Relaxed structures: Fm-3m ZrO2(110) on Fm-3m MnS(100)

3 cells of ZrO2(110) on 2 of MnS(100), with [1-10] along [011]; the film is strained by +1.5% and −4.7% in the plane and +0.4% along its normal. The learned potential PET-MAD placed the film on the substrate, for up to three pairs of terminations. DFT then relaxed up to 6 Å on each side of the interface, with the rest of the substrate held and the rest of the film rigid, and the same atoms of each slab alone.

The interface (28 Mn, 66 O, 28 S and 33 Zr atoms), relaxed in r2SCAN+rVV10:
155
Lattice="3.646 0 0 0 14.522 0 0 0 50.4" pbc="T T F"
S 1.822 1.75 7.192
S 1.822 5.382 7.193
S 1.822 9.01 7.192
S 1.822 12.643 7.193
Mn 3.644 3.568 7.38
Mn 3.644 7.199 7.378
Mn 3.644 10.829 7.38
Mn 3.644 14.46 7.378
Mn 1.822 1.754 9.812
Mn 1.822 5.384 9.811
Mn 1.822 9.015 9.812
Mn 1.822 12.645 9.811
S 3.646 3.567 9.896
S 0 7.198 9.894
S 3.646 10.828 9.896
S 0 14.459 9.894
S 1.823 1.753 12.468
Mn 0 3.568 12.468
S 1.823 5.383 12.468
Mn 0 7.199 12.468
S 1.823 9.014 12.468
Mn 0 10.829 12.468
S 1.823 12.644 12.468
Mn 0 14.46 12.468
Mn 1.823 1.768 15.041
S 0 3.584 15.041
Mn 1.823 5.399 15.041
S 0 7.214 15.041
Mn 1.823 9.03 15.041
S 0 10.845 15.041
Mn 1.823 12.66 15.041
S 0 14.475 15.041
S 1.823 1.784 17.613
Mn 0 3.599 17.613
S 1.823 5.415 17.613
Mn 0 7.23 17.613
S 1.823 9.045 17.613
Mn 0 10.86 17.613
S 1.823 12.676 17.613
Mn 0 14.491 17.613
Mn 1.825 12.686 20.13
S 0.002 0.003 20.169
Mn 1.825 1.821 20.185
Mn 1.824 5.436 20.167
Mn 1.825 9.037 20.187
S 0.002 10.837 20.162
S 0.002 3.597 20.257
S 0.002 7.247 20.263
S 1.825 12.689 22.618
S 1.826 5.417 22.717
Mn 0.002 11.071 22.717
Mn 0.002 14.333 22.719
S 1.826 1.712 22.824
S 1.825 9.138 22.822
Mn 0.003 3.532 23.067
Mn 0.002 7.326 23.059
O 0.003 11.406 24.937
O 0.003 13.966 24.936
O 0.003 4.204 25.089
O 0.003 6.647 25.082
Zr 1.826 0.718 25.318
Zr 1.826 5.426 25.304
Zr 1.826 10.132 25.314
O 0.003 1.778 25.352
O 0.003 9.073 25.352
Zr 0.003 12.685 26.616
O 1.826 11.487 26.859
O 1.826 13.885 26.86
Zr 0.003 3.004 26.979
O 1.826 4.214 26.976
O 1.826 6.637 26.975
Zr 0.003 7.848 26.977
O 1.826 1.822 27.062
O 1.826 9.029 27.061
O 0.003 11.479 28.723
O 0.003 13.895 28.723
Zr 1.826 0.542 28.797
O 0.003 1.797 28.799
O 0.003 4.233 28.796
Zr 1.826 5.426 28.825
O 0.003 6.619 28.796
O 0.003 9.055 28.798
Zr 1.826 10.309 28.796
O 1.826 1.799 30.573
Zr 0.003 3.005 30.573
O 1.826 4.212 30.572
O 1.826 6.639 30.573
Zr 0.003 7.845 30.573
O 1.826 9.052 30.572
O 1.826 11.48 30.573
Zr 0.003 12.686 30.573
O 1.826 13.893 30.572
Zr 1.826 0.584 32.376
O 0.003 1.791 32.375
O 0.003 4.219 32.376
Zr 1.826 5.425 32.376
O 0.003 6.632 32.375
O 0.003 9.059 32.376
Zr 1.826 10.266 32.376
O 0.003 11.472 32.375
O 0.003 13.9 32.376
O 1.826 1.799 34.179
Zr 0.003 3.005 34.178
O 1.826 4.212 34.178
O 1.826 6.639 34.179
Zr 0.003 7.845 34.178
O 1.826 9.052 34.178
O 1.826 11.48 34.179
Zr 0.003 12.686 34.178
O 1.826 13.893 34.178
Zr 1.826 0.584 35.981
O 0.003 1.791 35.981
O 0.003 4.219 35.981
Zr 1.826 5.425 35.981
O 0.003 6.632 35.981
O 0.003 9.059 35.981
Zr 1.826 10.266 35.981
O 0.003 11.472 35.981
O 0.003 13.9 35.981
O 1.826 1.799 37.784
Zr 0.003 3.005 37.784
O 1.826 4.212 37.783
O 1.826 6.639 37.784
Zr 0.003 7.845 37.784
O 1.826 9.052 37.783
O 1.826 11.48 37.784
Zr 0.003 12.686 37.784
O 1.826 13.893 37.783
Zr 1.825 0.583 39.514
Zr 1.825 5.424 39.514
Zr 1.825 10.265 39.514
O 0.004 1.791 39.58
O 0.003 4.22 39.579
O 0.004 6.632 39.58
O 0.003 9.061 39.579
O 0.004 11.473 39.58
O 0.003 13.902 39.579
O 1.827 1.801 41.375
O 1.827 4.204 41.373
O 1.827 6.641 41.375
O 1.827 9.044 41.373
O 1.827 11.482 41.375
O 1.827 13.885 41.373
Zr 0.004 3.003 41.524
Zr 0.004 7.844 41.524
Zr 0.004 12.684 41.524
Zr 1.827 0.583 42.976
Zr 1.827 5.423 42.976
Zr 1.827 10.264 42.976
O 0.004 1.767 43.214
O 0.002 4.245 43.212
O 0.004 6.607 43.214
O 0.002 9.086 43.212
O 0.004 11.448 43.214
O 0.002 13.927 43.212

The strained slab of Fm-3m ZrO2(110) alone (66 O and 33 Zr atoms), relaxed in r2SCAN+rVV10:
99
Lattice="3.646 0 0 0 14.522 0 0 0 32" pbc="T T F"
O 0.002 1.767 6.968
O 0.003 4.246 6.968
O 0.003 6.607 6.968
O 0.003 9.087 6.968
O 0.003 11.448 6.968
O 0.002 13.927 6.968
Zr 1.826 0.584 7.192
Zr 1.826 5.425 7.193
Zr 1.826 10.265 7.193
Zr 0.003 3.004 8.642
Zr 0.003 7.845 8.642
Zr 0.003 12.686 8.642
O 1.826 1.803 8.796
O 1.826 4.203 8.796
O 1.826 6.644 8.796
O 1.826 9.044 8.796
O 1.826 11.484 8.796
O 1.826 13.885 8.796
O 0.003 1.797 10.595
O 0.003 4.222 10.596
O 0.003 6.637 10.595
O 0.003 9.063 10.596
O 0.003 11.478 10.595
O 0.003 13.904 10.596
Zr 1.827 0.585 10.651
Zr 1.826 5.426 10.651
Zr 1.826 10.267 10.651
O 1.826 1.799 12.396
Zr 0.003 3.005 12.395
O 1.827 4.212 12.395
O 1.826 6.64 12.396
Zr 0.003 7.846 12.395
O 1.827 9.053 12.395
O 1.826 11.48 12.396
Zr 0.003 12.687 12.395
O 1.827 13.893 12.395
Zr 1.826 0.585 14.198
O 0.003 1.792 14.198
O 0.003 4.22 14.198
Zr 1.826 5.426 14.198
O 0.003 6.632 14.198
O 0.003 9.06 14.198
Zr 1.826 10.266 14.198
O 0.003 11.473 14.198
O 0.003 13.901 14.198
O 1.826 1.799 16.001
Zr 0.003 3.005 16.001
O 1.827 4.212 16
O 1.826 6.64 16.001
Zr 0.003 7.846 16.001
O 1.827 9.053 16
O 1.826 11.48 16.001
Zr 0.003 12.687 16.001
O 1.827 13.893 16
Zr 1.826 0.585 17.803
O 0.003 1.792 17.803
O 0.003 4.22 17.804
Zr 1.826 5.426 17.803
O 0.003 6.632 17.803
O 0.003 9.06 17.804
Zr 1.826 10.266 17.803
O 0.003 11.473 17.803
O 0.003 13.901 17.804
O 1.826 1.799 19.607
Zr 0.003 3.005 19.606
O 1.827 4.212 19.606
O 1.826 6.64 19.607
Zr 0.003 7.846 19.606
O 1.827 9.053 19.606
O 1.826 11.48 19.607
Zr 0.003 12.687 19.606
O 1.827 13.893 19.606
Zr 1.825 0.584 21.336
Zr 1.825 5.425 21.336
Zr 1.825 10.265 21.336
O 0.004 1.792 21.402
O 0.003 4.221 21.401
O 0.004 6.633 21.402
O 0.003 9.062 21.401
O 0.004 11.473 21.402
O 0.003 13.902 21.401
O 1.827 1.801 23.197
O 1.827 4.204 23.195
O 1.827 6.642 23.197
O 1.827 9.045 23.195
O 1.827 11.483 23.197
O 1.827 13.886 23.195
Zr 0.004 3.004 23.346
Zr 0.004 7.844 23.346
Zr 0.004 12.685 23.346
Zr 1.827 0.584 24.798
Zr 1.827 5.424 24.798
Zr 1.827 10.265 24.798
O 0.004 1.767 25.037
O 0.002 4.246 25.035
O 0.004 6.608 25.037
O 0.002 9.087 25.035
O 0.004 11.449 25.037
O 0.002 13.927 25.035
